Relaxed point defects in LaAsO3 (P21/m)

Each is one defect in a periodic cell, named by the atoms that it adds and removes. Nearby atoms may have rearranged, and its site needn't be the most stable one. Unless it was free, the lattice is the bulk crystal's, which may come from another functional.

La in place of one O atom (As12La13O35, charge +3), loosely relaxed in r2SCAN:
60
Lattice="6.116 -5.3209 -6.0034 6.116 5.3209 -6.0034 7.2146 -5.3209 5.9991" pbc="T T T"
O 10.395 -0.01 -9.958
La 12.468 -1.083 -9.415
O 12.486 -2.641 -7.898
La 9.946 -1.468 -7.586
As 8.159 -4.045 -6.859
As 17.154 -3.981 -6.861
As 8.223 1.319 -6.865
As 12.692 -4.061 -6.817
O 14.447 -4.028 -6.676
O 9.932 -3.923 -6.68
O 9.978 1.253 -6.684
O 6.824 3.921 -5.612
O 11.062 -1.386 -5.281
As 12.838 -1.329 -5.184
O 6.72 -1.232 -5.204
As 8.543 -1.248 -5.039
La 6.356 -3.437 -4.308
La 6.353 1.061 -4.31
La 10.868 1.332 -4.26
La 10.81 -3.976 -4.214
La 15.196 -4.007 -4.185
O 8.503 -5.343 -3.99
O 13.054 -5.345 -3.956
O 13.055 -2.663 -4.022
O 4.147 -2.591 -3.916
O 8.666 -2.592 -3.915
O 4.156 0.026 -3.91
O 8.691 0.035 -3.871
O 8.494 2.744 -3.931
O 4.363 2.756 -3.928
O 10.82 -7.996 -2.063
O 10.843 -5.293 -2.066
O 15.29 -2.709 -2.06
O 6.394 0.034 -2.069
O 15.198 -8.019 -2.032
O 15.241 -5.341 -2.037
O 10.849 -2.673 -2.047
O 6.406 -2.613 -2.045
O 10.919 0.026 -2.022
La 13.109 -1.383 -1.887
La 13.069 -6.634 -1.821
La 4.238 -1.332 -1.771
La 8.7 -1.325 -1.719
La 8.976 -6.661 -1.572
As 6.572 -4.156 -1.07
As 11.013 -3.977 -0.865
O 8.372 -4.123 -0.754
O 12.781 -9.091 -0.678
O 12.772 -4.065 -0.715
O 9.387 -6.616 0.827
As 2.497 -1.352 0.798
O 9.414 -1.373 0.84
O 4.977 -1.349 0.759
As 11.153 -1.333 0.832
As 11.149 -6.594 0.92
As 6.752 -1.347 0.872
La 9.004 -4.023 1.759
O 6.905 -5.345 2.009
O 6.931 -2.657 2.056
O 9.138 -5.322 3.943

La in place of one O atom (As12La13O35, charge +5), loosely relaxed in r2SCAN:
60
Lattice="6.116 -5.3209 -6.0034 6.116 5.3209 -6.0034 7.2146 -5.3209 5.9991" pbc="T T T"
O 12.497 -2.691 -8.048
O 12.419 0.055 -8
O 8.077 -2.69 -7.927
La 10.291 -1.463 -7.784
La 14.816 -1.822 -7.727
As 12.599 -3.99 -6.875
As 8.236 1.329 -6.9
O 10.167 1.311 -6.879
As 17.213 -3.987 -6.839
As 8.276 -3.994 -6.732
O 10.058 -3.997 -6.665
O 14.432 -3.99 -6.691
O 6.679 -1.313 -5.259
O 11.17 -1.272 -5.319
O 6.677 3.989 -5.258
As 8.425 -1.346 -5.066
As 12.933 -1.282 -5.142
La 6.043 -3.991 -4.35
La 11.077 -3.982 -4.289
La 15.231 -3.994 -4.155
La 6.34 1.329 -4.217
La 10.865 1.332 -4.123
O 13.077 -5.353 -3.977
O 17.398 -5.372 -4.004
O 13.09 -2.635 -3.967
O 8.651 0.029 -3.974
O 8.645 2.636 -3.975
O 4.188 0.018 -3.907
O 4.187 2.645 -3.907
O 8.544 -5.384 -3.75
O 8.541 -2.591 -3.751
La 8.547 -3.989 -2.07
O 10.895 -8.011 -2.03
O 10.738 -5.258 -2.019
O 15.3 -5.313 -2.027
O 6.29 -2.722 -2.005
O 10.738 -2.712 -2.019
O 15.31 -2.67 -2.024
O 6.384 0.028 -2.042
O 10.9 0.035 -2.028
La 13.157 -6.676 -1.795
La 13.159 -1.304 -1.791
La 4.176 -1.199 -1.784
La 8.707 -0.836 -1.724
As 5.842 -3.992 -0.881
As 11.182 -3.985 -0.827
O 12.919 -3.984 -0.837
O 12.85 -9.304 -0.745
O 9.436 -6.417 0.624
O 9.437 -1.551 0.629
O 5.052 -1.432 0.677
As 11.192 -6.55 0.855
As 6.815 -1.391 0.859
As 11.193 -1.425 0.859
As 2.308 -1.307 0.937
O 11.277 -7.926 1.993
La 9.144 -3.993 2.001
O 7 -5.326 2.071
O 7.005 -2.662 2.076
O 9.173 -5.295 4.072

La in place of one O atom (As12La13O35, charge -1), loosely relaxed in r2SCAN:
60
Lattice="6.116 -5.3209 -6.0034 6.116 5.3209 -6.0034 7.2146 -5.3209 5.9991" pbc="T T T"
O 10.373 -0.056 -9.941
O 12.373 -2.574 -8.105
O 8.194 -2.789 -7.793
La 10.37 -1.14 -7.771
As 12.568 -3.811 -6.859
As 8.207 1.291 -6.854
O 14.412 -3.819 -6.774
As 17.23 -3.8 -6.832
O 9.976 1.306 -6.755
As 8.335 -4.241 -6.729
O 10.108 -4.322 -6.602
O 11.133 -1.474 -5.354
O 6.707 -1.075 -5.416
As 8.475 -1.194 -5.267
O 6.614 3.736 -5.268
As 12.9 -1.317 -5.172
O 8.597 -2.77 -4.525
La 11.04 -3.913 -4.268
La 6.104 -3.806 -4.252
La 6.283 1.338 -4.266
La 15.244 -3.896 -4.158
La 10.816 1.338 -4.223
O 12.99 -5.446 -3.895
O 13.088 -2.745 -3.919
O 8.683 -0.061 -3.919
O 8.593 2.589 -3.899
O 8.464 -5.438 -3.847
O 4.044 -2.708 -3.755
O 13.036 -0.196 -3.783
O 4.291 -0.128 -3.803
O 6.665 -2.336 -2.55
O 10.548 -2.39 -2.482
La 8.629 -3.65 -2.296
O 10.883 -7.874 -2.068
O 15.271 -5.33 -2.086
O 10.538 -5.22 -2.057
O 6.456 -5.107 -1.982
O 15.137 -2.733 -1.98
O 6.372 0.189 -1.998
O 10.871 0.195 -1.962
La 13.228 -6.737 -1.793
La 12.88 -1.549 -1.795
La 8.594 -6.896 -1.723
La 4.46 -1.495 -1.741
La 8.644 -0.692 -1.644
O 12.873 -9.123 -0.769
O 12.59 -3.872 -0.741
As 10.91 -4.406 -0.499
As 6.825 -4.353 -0.315
O 9.399 -0.946 0.73
O 9.44 -6.723 0.795
O 5.04 -1.64 0.839
As 11.222 -6.606 0.859
As 2.245 -1.398 0.925
As 6.797 -1.442 0.896
As 11.124 -1.317 0.854
O 11.193 -2.672 1.989
La 9.154 -4.215 2.077
O 7.168 -2.723 2.094
O 9.236 -5.453 3.983

La in place of one O atom (As12La13O35, charge +2, atomic moments summing to 0.6 μB), loosely relaxed in r2SCAN:
60
Lattice="6.116 -5.3209 -6.0034 6.116 5.3209 -6.0034 7.2146 -5.3209 5.9991" pbc="T T T"
O 10.33 0.027 -9.895
O 12.403 -2.597 -8.062
O 8.156 -2.728 -7.904
La 10.341 -1.208 -7.753
As 12.536 -3.865 -6.857
As 17.173 -3.934 -6.91
As 8.227 1.295 -6.884
As 8.334 -4.089 -6.762
O 9.993 1.234 -6.78
O 14.38 -3.876 -6.745
O 10.097 -4.119 -6.622
O 6.677 -1.392 -5.403
O 11.108 -1.507 -5.17
As 8.427 -1.228 -5.23
O 6.671 3.923 -5.247
As 12.863 -1.348 -5.013
La 6.101 -3.863 -4.398
La 11.014 -3.988 -4.301
La 15.206 -3.997 -4.175
O 8.752 -2.634 -4.217
La 10.732 1.334 -4.235
La 6.273 1.401 -4.231
O 13.012 -5.419 -4
O 8.515 0.009 -3.966
O 4.054 2.726 -3.966
O 8.63 -5.415 -3.895
O 4.229 -0.025 -3.927
O 8.587 2.618 -3.921
O 13.072 -2.73 -3.842
O 13.088 -0.133 -3.739
O 6.556 -2.482 -2.44
La 8.426 -3.787 -2.324
O 10.862 -7.955 -2.098
O 15.214 -5.321 -2.095
O 10.808 0.082 -2.066
O 10.679 -5.23 -1.992
O 15.285 -2.7 -2.033
O 2.018 -0.061 -1.959
O 6.317 0.133 -1.989
O 6.563 -5.257 -1.899
O 10.616 -2.642 -1.92
La 13.167 -6.723 -1.831
La 4.407 -1.509 -1.781
La 8.656 -6.969 -1.707
La 13.147 -1.38 -1.705
La 8.592 -0.75 -1.707
O 12.818 -9.259 -0.814
As 10.982 -3.976 -0.772
O 12.717 -3.892 -0.708
As 6.722 -4.439 -0.261
O 9.418 -6.551 0.721
O 5.042 -1.584 0.719
O 9.429 -1.029 0.692
As 6.802 -1.461 0.848
As 11.179 -6.599 0.852
As 2.318 -1.383 0.897
As 11.172 -1.254 0.888
O 11.294 -7.961 1.991
La 9.162 -4.123 2.036
O 7.079 -2.722 2.064

La in place of one O atom (As12La13O35, charge +4, atomic moments summing to 0.6 μB), loosely relaxed in r2SCAN:
60
Lattice="6.116 -5.3209 -6.0034 6.116 5.3209 -6.0034 7.2146 -5.3209 5.9991" pbc="T T T"
O 10.463 0.035 -9.994
La 12.465 -0.976 -9.368
O 12.502 -2.654 -7.971
La 9.949 -1.586 -7.61
As 8.132 -4.101 -6.857
As 12.714 -4.058 -6.851
As 8.281 1.298 -6.853
As 17.186 -4.031 -6.847
O 9.912 -3.995 -6.726
O 14.476 -3.991 -6.718
O 10.035 1.291 -6.642
O 6.8 3.754 -5.49
O 11.058 -1.49 -5.32
O 6.723 -1.195 -5.252
As 12.834 -1.383 -5.199
As 8.545 -1.231 -5.03
La 6.31 -3.346 -4.413
La 6.35 1.098 -4.332
La 10.788 -3.987 -4.225
La 15.222 -4.011 -4.168
La 10.855 1.331 -4.206
O 12.984 -0.028 -4.066
O 8.438 -5.35 -3.96
O 13.075 -2.671 -4
O 13.072 -5.326 -3.924
O 8.616 -2.592 -3.921
O 4.126 -2.54 -3.925
O 8.695 0.039 -3.855
O 4.13 0.075 -3.908
O 8.597 2.731 -3.891
O 4.393 2.794 -3.918
O 10.803 -5.313 -2.064
O 10.816 -2.692 -2.063
O 6.405 0.02 -2.081
O 15.169 -8.059 -2.017
O 10.892 -8.033 -2.047
O 15.319 -5.363 -2.031
O 6.343 -2.653 -2.044
O 15.311 -2.731 -2.042
O 10.925 -0.007 -2.02
La 13.105 -1.448 -1.87
La 13.085 -6.6 -1.829
La 4.186 -1.278 -1.755
La 8.721 -1.304 -1.712
La 9.017 -6.815 -1.583
As 6.593 -4.065 -1.019
As 11.004 -3.989 -0.876
O 12.766 -4.055 -0.757
O 12.811 -9.163 -0.682
O 8.309 -3.913 -0.702
O 9.368 -6.571 0.806
As 2.485 -1.373 0.833
O 4.978 -1.255 0.756
As 11.16 -1.322 0.832
As 11.127 -6.537 0.914
As 6.748 -1.296 0.877
O 9.426 -1.325 0.874
La 8.977 -4.024 1.775
O 6.914 -2.645 2.019
O 9.078 -5.362 3.936

La in place of one O atom (As12La13O35, charge +6, atomic moments summing to 0.8 μB), loosely relaxed in r2SCAN:
60
Lattice="6.116 -5.3209 -6.0034 6.116 5.3209 -6.0034 7.2146 -5.3209 5.9991" pbc="T T T"
O 10.229 -0.047 -9.977
O 12.499 -2.697 -8.034
O 8.083 -2.676 -7.918
O 12.495 0.038 -7.934
La 14.798 -1.833 -7.79
La 10.312 -1.458 -7.804
As 12.595 -4.017 -6.879
As 8.24 1.316 -6.908
O 10.18 1.276 -6.916
As 17.216 -3.999 -6.842
As 8.277 -3.991 -6.732
O 10.056 -4.003 -6.664
O 14.421 -3.996 -6.695
O 11.256 -1.299 -5.376
O 6.681 3.992 -5.252
O 6.668 -1.292 -5.242
As 8.416 -1.343 -5.071
As 12.959 -1.292 -5.013
La 11.052 -4.06 -4.306
La 6.05 -3.963 -4.347
La 15.25 -4.082 -4.164
La 6.338 1.316 -4.225
La 10.851 1.39 -4.112
O 13.074 -5.355 -3.973
O 8.672 0.029 -3.981
O 8.652 2.633 -4.008
O 13.13 -2.658 -3.949
O 4.114 0.014 -3.94
O 4.188 2.647 -3.919
O 8.564 -5.376 -3.772
O 8.531 -2.591 -3.762
La 8.546 -3.981 -2.071
O 6.382 0.012 -2.062
O 10.928 0.041 -2.054
O 10.892 -8.004 -2.018
O 10.742 -5.259 -2.019
O 15.298 -5.33 -2.027
O 6.282 -2.736 -2.014
O 10.753 -2.705 -2.046
O 15.314 -2.683 -2.029
La 13.152 -6.668 -1.786
La 4.168 -1.202 -1.787
La 13.184 -1.311 -1.71
La 8.731 -0.829 -1.736
As 5.849 -3.987 -0.861
As 11.16 -3.968 -0.836
O 12.897 -3.983 -0.799
O 12.849 -9.293 -0.729
O 9.302 -6.426 0.554
O 9.445 -1.469 0.656
O 5.049 -1.421 0.687
As 11.088 -6.553 0.845
As 6.815 -1.394 0.869
As 11.208 -1.401 0.864
As 2.314 -1.297 0.918
O 11.222 -7.917 1.963
La 9.158 -3.92 2.023
O 7.013 -5.307 2.101
O 7.001 -2.662 2.088
O 9.166 -5.286 4.068

La in place of one O atom (As12La13O35, charge -2, atomic moments summing to 0.6 μB), loosely relaxed in r2SCAN:
60
Lattice="6.116 -5.3209 -6.0034 6.116 5.3209 -6.0034 7.2146 -5.3209 5.9991" pbc="T T T"
O 10.41 -0.065 -9.922
O 12.38 -2.579 -8.111
O 8.178 -2.787 -7.81
La 10.371 -1.152 -7.775
As 8.323 -4.243 -6.751
As 12.588 -3.808 -6.849
O 14.418 -3.803 -6.787
As 17.223 -3.793 -6.823
As 8.202 1.289 -6.847
O 9.967 1.297 -6.742
O 10.09 -4.335 -6.631
O 11.118 -1.527 -5.367
O 6.708 -1.078 -5.408
As 8.478 -1.209 -5.268
As 12.886 -1.326 -5.205
O 6.616 3.758 -5.248
O 8.593 -2.781 -4.529
La 11.027 -3.933 -4.273
La 6.299 1.334 -4.267
La 15.236 -3.884 -4.162
La 6.131 -3.837 -4.226
La 10.818 1.341 -4.231
O 12.99 -5.469 -3.887
O 13.098 -2.766 -3.91
O 8.688 -0.069 -3.926
O 8.599 2.597 -3.903
O 8.492 -5.414 -3.835
O 4.034 -2.711 -3.766
O 13.022 -0.207 -3.805
O 4.306 -0.132 -3.82
O 6.59 -2.354 -2.525
O 10.654 -2.412 -2.482
La 8.635 -3.513 -2.249
O 10.871 -7.873 -2.071
O 15.261 -5.326 -2.082
O 10.546 -5.191 -2.076
O 6.441 -5.128 -2.022
O 15.148 -2.725 -1.964
O 6.379 0.199 -2.003
O 10.869 0.2 -1.958
La 13.205 -6.732 -1.779
La 12.856 -1.575 -1.814
La 8.581 -6.852 -1.726
La 4.46 -1.504 -1.746
La 8.622 -0.73 -1.597
O 12.866 -9.111 -0.756
O 12.617 -3.886 -0.714
As 10.929 -4.412 -0.506
As 6.796 -4.395 -0.346
O 9.44 -6.698 0.79
As 11.226 -6.618 0.848
O 5.063 -1.645 0.811
O 9.412 -0.874 0.815
As 6.825 -1.454 0.885
As 2.247 -1.371 0.937
As 11.118 -1.308 0.873
La 9.144 -4.207 2.035
O 11.187 -2.674 2
O 7.154 -2.733 2.106
O 9.211 -5.443 3.952

As in place of one O atom (As13La12O35, charge +1), loosely relaxed in r2SCAN:
60
Lattice="6.116 -5.3209 -6.0034 6.116 5.3209 -6.0034 7.2146 -5.3209 5.9991" pbc="T T T"
O 10.393 -0.034 -9.92
O 12.457 -2.678 -8.122
O 12.334 0.012 -8.001
O 8.003 -2.654 -7.843
La 10.297 -1.416 -7.801
As 12.67 -3.993 -6.946
O 14.434 -3.992 -6.854
As 8.304 1.329 -6.938
O 10.163 1.313 -6.879
As 17.184 -3.991 -6.8
As 8.203 -3.992 -6.686
O 9.981 -3.997 -6.707
O 11.169 -1.28 -5.338
O 6.696 -1.089 -5.32
O 6.695 3.763 -5.317
As 8.454 -1.256 -5.126
As 12.94 -1.301 -5.141
La 10.838 -3.982 -4.349
La 15.233 -3.992 -4.296
La 6.29 1.333 -4.271
La 6.36 -3.994 -4.148
La 10.831 1.336 -4.058
O 8.549 -5.385 -3.964
O 13.078 -5.319 -4.032
O 13.089 -2.667 -4.02
O 8.544 -2.592 -3.967
O 4.279 -2.626 -3.92
O 8.696 0.038 -3.942
O 8.69 2.627 -3.943
O 10.978 -5.357 -2.267
O 10.974 -2.623 -2.266
O 15.29 -5.3 -2.07
O 15.301 -2.68 -2.067
O 6.342 0.015 -2.119
O 10.877 -8.004 -1.989
O 6.211 -2.679 -2
O 10.881 0.023 -1.989
La 8.661 -6.813 -1.8
La 13.096 -6.605 -1.772
La 13.094 -1.377 -1.77
La 4.18 -1.245 -1.801
La 8.666 -1.167 -1.801
O 1.881 -0.007 -1.842
As 10.904 -3.992 -1.192
As 5.98 -3.993 -0.897
As 8.687 -3.99 -0.679
O 12.825 -9.308 -0.644
O 12.538 -3.986 -0.595
O 9.458 -6.992 0.707
O 5.053 -1.426 0.661
O 9.458 -0.99 0.708
As 11.181 -6.689 0.878
As 2.338 -1.397 0.878
As 6.823 -1.371 0.86
As 11.182 -1.291 0.879
O 11.234 -5.332 2.034
O 11.235 -2.649 2.034
O 6.968 -5.365 2.12
O 6.978 -2.62 2.126
La 9.09 -3.992 2.168

As in place of one O atom (As13La12O35, charge +3), loosely relaxed in r2SCAN:
60
Lattice="6.116 -5.3209 -6.0034 6.116 5.3209 -6.0034 7.2146 -5.3209 5.9991" pbc="T T T"
As 12.548 -0.629 -8.551
O 12.727 -2.4 -8.175
La 9.908 -1.466 -7.777
As 17.202 -4.131 -6.891
As 12.781 -3.883 -6.872
As 8.196 -4.057 -6.828
As 8.248 1.36 -6.833
O 14.517 -3.903 -6.711
O 9.955 -3.825 -6.719
O 10.004 1.469 -6.68
O 11.115 -1.26 -5.383
O 6.63 -1.377 -5.285
O 6.72 3.608 -5.315
As 12.884 -1.303 -5.172
As 8.418 -1.352 -5.095
La 6.17 -3.646 -4.422
La 10.893 -3.887 -4.278
La 6.326 1.281 -4.326
La 10.835 1.254 -4.256
La 15.252 -3.986 -4.183
O 13.142 -5.285 -4.014
O 17.377 -5.24 -3.997
O 8.621 -2.716 -3.977
O 13.008 -2.629 -3.998
O 4.128 -2.546 -3.927
O 8.573 -0.042 -3.938
O 4.224 0.06 -3.9
O 4.111 2.71 -3.894
O 8.844 2.711 -3.903
O 7.957 -5.526 -3.423
O 10.828 -5.309 -2.19
O 6.347 -2.832 -2.098
O 10.86 -2.691 -2.057
O 10.79 -0.052 -2.095
O 6.409 0.205 -2.061
O 11.063 -8.093 -2.046
O 15.094 -8.054 -2.013
O 15.274 -5.3 -2.014
O 15.251 -2.675 -2.025
La 13.092 -6.561 -1.89
La 8.712 -1.39 -1.774
La 13.122 -1.383 -1.804
La 4.198 -1.304 -1.734
La 9.125 -6.879 -1.549
As 11.024 -4.032 -0.926
O 12.785 -4.113 -0.792
As 6.683 -4.011 -0.82
O 12.834 -9.61 -0.723
O 8.404 -3.814 -0.666
O 5.01 -1.029 0.641
O 9.419 -1.322 0.693
As 6.761 -1.263 0.798
O 9.408 -6.517 0.856
As 11.177 -6.53 0.922
As 11.175 -1.304 0.898
As 2.255 -1.314 1.043
La 9.076 -3.972 1.793
O 6.875 -2.598 1.946
O 6.959 -5.33 2.031
O 9.219 -5.352 3.999

As in place of one O atom (As13La12O35, charge +5), loosely relaxed in r2SCAN:
60
Lattice="6.116 -5.3209 -6.0034 6.116 5.3209 -6.0034 7.2146 -5.3209 5.9991" pbc="T T T"
O 11.928 0.06 -8.163
O 12.547 -2.627 -8.024
La 10.216 -1.551 -7.823
O 8.244 0.023 -7.83
As 17.187 -4.032 -6.88
As 12.66 -3.933 -6.859
As 8.245 -4.008 -6.764
As 8.283 1.422 -6.833
O 10.331 1.836 -6.8
O 14.472 -3.959 -6.713
O 10.026 -3.913 -6.685
O 11.151 -0.863 -5.444
As 12.902 -1.094 -5.218
O 6.652 3.908 -5.233
O 6.712 -1.761 -5.128
As 8.408 -1.466 -5.038
La 5.894 -4.157 -4.41
La 11.132 -4.033 -4.222
La 15.225 -3.844 -4.167
O 13.016 -2.518 -4.167
La 6.307 1.366 -4.171
O 17.143 -5.438 -4.093
La 10.843 1.389 -4.135
O 8.505 -0.045 -4.025
O 4.158 2.607 -3.955
O 13.267 -5.317 -3.906
O 4.199 -0.009 -3.94
O 8.7 2.783 -3.91
O 4.139 -2.632 -3.789
O 8.182 -5.183 -3.565
O 8.991 -2.681 -3.576
As 8.406 -3.861 -2.401
O 6.808 -2.943 -2.224
O 10.828 -5.372 -2.11
O 10.782 0.023 -2.093
O 10.925 -8.019 -2.015
O 15.201 -8.043 -1.98
O 11.23 -2.802 -2.022
O 15.182 -2.665 -2.006
O 2.021 0.006 -1.957
O 6.378 0.048 -2.019
La 13.105 -1.265 -1.851
La 13.159 -6.681 -1.774
La 4.182 -1.086 -1.737
La 8.652 -0.903 -1.683
La 8.81 -6.946 -1.643
As 5.909 -4.083 -0.94
As 11.164 -4.119 -0.871
O 12.826 -9.505 -0.84
O 12.917 -4.391 -0.588
O 9.375 -1.798 0.517
O 9.479 -6.698 0.755
As 11.097 -1.487 0.789
O 5.052 -1.062 0.774
As 11.251 -6.682 0.944
As 6.81 -1.282 0.88
As 2.244 -1.233 0.992
La 9.116 -3.998 1.893
O 6.907 -2.62 2.012
O 7.003 -5.246 2.091

As in place of one O atom (As13La12O35, charge -1), loosely relaxed in r2SCAN:
60
Lattice="6.116 -5.3209 -6.0034 6.116 5.3209 -6.0034 7.2146 -5.3209 5.9991" pbc="T T T"
O 10.34 0.005 -9.98
O 12.459 -2.684 -8.101
O 12.273 -0.009 -8.098
La 10.292 -1.29 -7.779
As 12.636 -3.991 -6.914
As 17.158 -3.986 -6.895
As 8.177 1.329 -6.905
As 8.229 -3.994 -6.751
O 14.414 -3.988 -6.801
O 9.944 1.322 -6.732
O 9.989 -3.997 -6.639
O 6.678 -1.262 -5.286
O 11.139 -1.25 -5.291
O 6.678 3.932 -5.284
As 12.912 -1.303 -5.154
As 8.441 -1.303 -5.135
La 15.241 -3.991 -4.288
La 6.337 1.326 -4.253
La 10.802 1.327 -4.255
La 6.342 -3.995 -4.162
La 10.806 -3.99 -4.178
O 8.629 -5.382 -3.951
O 13.067 -5.33 -4.02
O 4.222 -2.669 -3.976
O 13.073 -2.657 -4.016
O 8.625 0.027 -3.974
O 8.62 2.629 -3.971
O 8.621 -2.603 -3.95
O 4.099 -0.05 -3.932
O 4.09 2.71 -3.937
O 10.853 -7.999 -2.079
O 11.013 -5.322 -2.099
O 15.261 -5.309 -2.093
O 6.151 -2.662 -2.095
O 11.011 -2.656 -2.103
O 15.266 -2.673 -2.092
O 6.349 0.017 -2.094
O 10.855 0.023 -2.073
O 15.257 -7.991 -1.925
La 8.673 -6.781 -1.796
La 13.118 -6.62 -1.809
La 4.178 -1.374 -1.773
La 13.119 -1.363 -1.808
La 8.675 -1.198 -1.796
As 6.328 -3.995 -0.909
As 11.149 -3.988 -0.914
As 8.58 -3.99 -0.812
O 12.946 -3.984 -0.788
O 12.796 -9.304 -0.712
O 9.46 -6.896 0.698
O 5.024 -1.433 0.71
O 9.46 -1.075 0.692
As 6.798 -1.366 0.848
As 11.204 -6.682 0.864
As 2.326 -1.363 0.87
As 11.202 -1.299 0.859
La 9.172 -3.997 2.027
O 7 -5.358 2.078
O 7.006 -2.63 2.08
O 9.138 -5.318 4.08

As in place of one O atom (As13La12O35, charge -3), loosely relaxed in r2SCAN:
60
Lattice="6.116 -5.3209 -6.0034 6.116 5.3209 -6.0034 7.2146 -5.3209 5.9991" pbc="T T T"
O 10.294 -0.027 -9.929
O 12.505 -2.688 -8.077
O 12.275 -0.003 -8.113
La 10.283 -1.297 -7.803
As 12.683 -3.995 -6.889
As 8.158 1.328 -6.875
As 8.242 -3.996 -6.786
O 14.465 -3.989 -6.778
As 17.232 -3.982 -6.849
O 10.006 -3.997 -6.666
O 9.933 1.318 -6.721
O 6.648 -1.293 -5.298
O 11.138 -1.27 -5.289
O 6.648 3.979 -5.296
As 12.918 -1.305 -5.161
As 8.414 -1.321 -5.138
La 15.292 -3.99 -4.265
La 6.265 -3.996 -4.183
La 6.295 1.324 -4.235
La 10.807 1.33 -4.243
La 10.824 -3.987 -4.129
O 13.084 -5.338 -4.017
O 13.093 -2.652 -4.014
O 8.602 0.014 -3.983
O 8.59 2.643 -3.983
O 8.603 -5.379 -3.942
O 4.181 -2.636 -3.939
O 8.587 -2.606 -3.942
O 4.167 -0.086 -3.864
O 4.164 2.742 -3.875
O 10.827 -8.029 -2.134
O 11.019 -5.278 -2.135
O 15.234 -5.308 -2.062
O 6.147 -2.679 -2.109
O 11.009 -2.688 -2.143
O 15.243 -2.676 -2.061
O 6.397 0.016 -2.072
O 10.832 0.06 -2.126
O 15.274 -7.994 -1.962
La 8.714 -6.783 -1.794
La 13.055 -6.63 -1.801
La 4.169 -1.375 -1.801
La 13.053 -1.358 -1.798
La 8.725 -1.197 -1.793
O 12.886 -9.299 -0.853
As 6.339 -4 -0.913
As 8.59 -3.988 -0.846
As 11.151 -3.988 -0.771
O 12.972 -3.972 -0.75
O 5.025 -1.424 0.709
O 9.398 -6.857 0.762
As 11.164 -6.662 0.78
As 6.804 -1.367 0.841
As 11.162 -1.309 0.784
O 9.396 -1.112 0.76
As 2.298 -1.343 0.865
La 9.271 -3.999 1.969
O 6.996 -5.353 2.06
O 7.005 -2.638 2.061
O 9.151 -5.317 4.043

As in place of one O atom (As13La12O35, charge +2, atomic moments summing to 0.7 μB), loosely relaxed in r2SCAN:
60
Lattice="6.116 -5.3209 -6.0034 6.116 5.3209 -6.0034 7.2146 -5.3209 5.9991" pbc="T T T"
O 10.407 0.002 -9.977
O 12.539 -2.753 -8.201
As 12.573 -0.291 -8.003
La 10.029 -1.619 -7.866
As 17.244 -4.129 -6.92
As 12.711 -3.988 -6.932
As 8.256 1.339 -6.875
As 8.169 -4.086 -6.82
O 14.492 -3.986 -6.767
O 9.948 -3.957 -6.729
O 9.985 1.666 -6.676
O 11.149 -1.131 -5.541
O 6.681 3.554 -5.358
O 6.685 -1.39 -5.288
As 12.884 -1.324 -5.234
As 8.478 -1.369 -5.143
La 6.2 -3.655 -4.352
La 10.889 -3.978 -4.25
La 6.333 1.223 -4.3
La 10.858 1.336 -4.319
La 15.289 -4.053 -4.22
O 8.699 -2.699 -3.986
O 12.923 -2.613 -4.029
O 8.644 -0.025 -4.01
O 13.138 -5.272 -3.92
O 4.089 -2.589 -3.913
O 4.188 0.016 -3.901
O 8.774 2.719 -3.902
O 7.77 -5.465 -3.332
O 10.732 -5.362 -2.177
O 6.396 -2.572 -2.175
O 10.863 -0.036 -2.155
O 11.075 -8.096 -2.073
O 15.408 -5.339 -2.051
O 15.163 -2.735 -2.087
O 6.403 -0.005 -2.054
O 15.115 -8.109 -2.03
O 10.879 -2.726 -2.04
La 13.122 -6.58 -1.829
La 13.101 -1.421 -1.835
La 8.739 -1.276 -1.783
La 4.203 -1.285 -1.711
La 9.016 -7.038 -1.612
As 10.978 -4.088 -0.924
O 12.743 -4.211 -0.784
As 6.698 -3.598 -0.76
O 12.866 -9.582 -0.724
O 8.433 -3.467 -0.567
O 9.471 -1.058 0.71
O 9.399 -6.563 0.795
As 11.22 -1.283 0.836
O 4.999 -1.081 0.761
As 11.167 -6.583 0.917
As 6.768 -1.244 0.872
As 2.127 -1.24 1.15
La 9.081 -4.019 1.785
O 6.977 -5.311 1.908
O 11.26 -2.665 1.957
O 6.951 -2.563 2.035
O 9.165 -5.406 4.029

As in place of one O atom (As13La12O35, charge +4, atomic moments summing to 0.6 μB), loosely relaxed in r2SCAN:
60
Lattice="6.116 -5.3209 -6.0034 6.116 5.3209 -6.0034 7.2146 -5.3209 5.9991" pbc="T T T"
O 11.794 0.093 -8.196
O 12.556 -2.671 -8.041
O 8.274 0.059 -7.925
La 10.198 -1.571 -7.832
As 12.676 -3.983 -6.87
As 17.196 -4.009 -6.865
As 8.353 1.421 -6.854
As 8.22 -3.989 -6.782
O 14.474 -4.012 -6.718
O 10.001 -3.919 -6.698
O 10.249 1.812 -6.725
O 11.164 -0.967 -5.417
O 6.694 -1.633 -5.174
As 12.914 -1.162 -5.198
O 6.679 3.943 -5.222
As 8.43 -1.445 -5.061
La 5.989 -4.093 -4.378
O 17.209 -5.419 -4.175
La 11.047 -3.98 -4.22
La 15.246 -3.884 -4.157
La 6.331 1.332 -4.218
O 13.032 -2.558 -4.112
La 10.865 1.378 -4.135
O 8.562 -0.007 -4.026
O 4.168 2.603 -3.961
O 13.24 -5.312 -3.888
O 4.188 0.003 -3.942
O 8.723 2.785 -3.918
O 8.875 -2.674 -3.775
O 4.176 -2.622 -3.775
O 8.183 -5.209 -3.455
As 8.395 -3.956 -2.165
O 10.772 -5.342 -2.105
O 6.798 -2.946 -2.11
O 11.188 -2.753 -2.052
O 6.385 0.015 -2.051
O 10.807 0.035 -2.068
O 10.957 -8.009 -2.029
O 15.172 -8.036 -2.013
O 15.229 -2.629 -2.002
La 13.15 -6.634 -1.766
La 13.124 -1.288 -1.821
La 8.697 -0.999 -1.763
La 4.163 -1.093 -1.726
La 8.791 -6.992 -1.621
As 5.936 -4.137 -0.924
As 11.125 -4.072 -0.89
O 12.832 -9.494 -0.803
O 12.86 -4.347 -0.613
O 9.391 -1.777 0.518
O 9.473 -6.712 0.789
As 11.127 -1.501 0.766
O 5.051 -1.048 0.76
As 6.811 -1.254 0.873
As 11.245 -6.68 0.953
As 2.264 -1.189 1.037
La 9.108 -3.984 1.866
O 6.918 -2.618 1.983
O 7.011 -5.275 2.086
O 9.216 -5.297 4.03
